Relaxed surfaces of SnAsO6H3 (P-1)

Miller indices refer to the conventional cell with roughly a = 6.6 Å, b = 6.6 Å, c = 6.1 Å, alpha = 103.2°, beta = 97.4°, gamma = 89.7°. A slab's termination, or an adsorbate's site, needn't be the most stable one. Unless it was free, the lattice is the bulk crystal's, which may come from another functional.

A (001) slab (4 As, 12 H, 24 O and 4 Sn atoms), relaxed in r2SCAN:
44
Lattice="6.6073 0 0 -0.0289 6.6096 0 0 0 27.2212" pbc="T T F"
H 4.861 6.103 7.641
H 3.883 4.916 7.657
O 4.823 5.14 7.749
H 0.843 1.262 9.089
O 1.664 1.631 9.435
O 0.42 4.692 9.536
O 5.373 0.418 9.611
O 4.675 3.034 9.694
O 3.053 5.337 9.699
Sn 5.06 5.007 9.983
As 1.691 4.964 10.614
As 4.967 1.689 10.676
Sn 1.638 1.625 11.408
O 3.646 1.292 11.624
O 2.011 3.654 11.622
O 6.246 1.961 11.732
O 1.252 6.207 11.672
O 5.184 5.09 11.969
H 6.018 5.508 12.235
H 4.372 4.426 13.104
H 2.845 3.993 13.235
O 1.697 1.705 13.508
O 3.697 3.983 13.714
H 2.549 1.695 13.986
H 1.022 1.262 14.118
H 5.984 0.18 14.986
O 0.211 0.598 15.253
O 5.756 3.727 15.489
O 4.113 6.091 15.549
O 3.384 2.034 15.599
O 1.749 4.396 15.597
Sn 3.756 4.063 15.813
As 0.427 3.999 16.545
As 3.703 0.724 16.607
Sn 0.334 0.681 17.238
O 2.341 0.352 17.522
O 0.72 2.655 17.527
O 0.022 5.27 17.61
O 4.974 0.996 17.685
O 3.731 4.057 17.786
H 4.552 4.426 18.132
O 0.572 0.548 19.472
H 1.511 0.772 19.564
H 0.504 6.194 19.58

A (001) slab (4 As, 12 H, 24 O and 4 Sn atoms), relaxed in r2SCAN with the first 20 atoms held:
44
Lattice="6.6073 0 0 -0.0289 6.6096 0 0 0 25.9056" pbc="T T F"
Sn 1.567 1.598 10.853
O 1.974 3.62 10.949
O 3.57 1.241 11.005
O 1.202 6.178 11.048
O 6.182 1.94 11.187
O 5.145 5.057 11.224
H 5.972 5.479 11.504
H 4.388 4.429 12.318
H 2.859 3.983 12.529
O 1.666 1.704 12.93
O 3.728 3.984 12.975
H 2.535 1.705 13.377
H 1.006 1.259 13.588
H 6.029 0.209 14.402
O 0.25 0.631 14.682
O 5.82 3.748 14.718
O 1.824 4.447 14.9
O 4.163 6.12 14.858
O 3.42 2.068 14.957
Sn 3.827 4.09 15.053
H 5.779 4.893 6.795
O 4.907 5.007 7.183
H 0.964 2.644 8.501
H 0.361 1.173 8.581
O 1.193 1.714 8.732
O 0.467 4.509 8.909
O 5.494 0.458 9.068
Sn 5.014 5.005 9.139
O 3.018 5.507 9.133
O 4.533 3 9.162
As 1.694 4.961 9.968
As 4.916 1.678 10.1
As 0.478 4.01 15.805
As 3.7 0.727 15.937
O 0.862 2.689 16.744
O 2.376 0.181 16.773
Sn 0.38 0.683 16.767
O 6.508 5.23 16.837
O 4.928 1.179 16.997
O 4.201 3.974 17.174
H 5.033 4.515 17.325
H 4.431 3.044 17.405
O 0.487 0.682 18.722
H 6.222 0.795 19.111
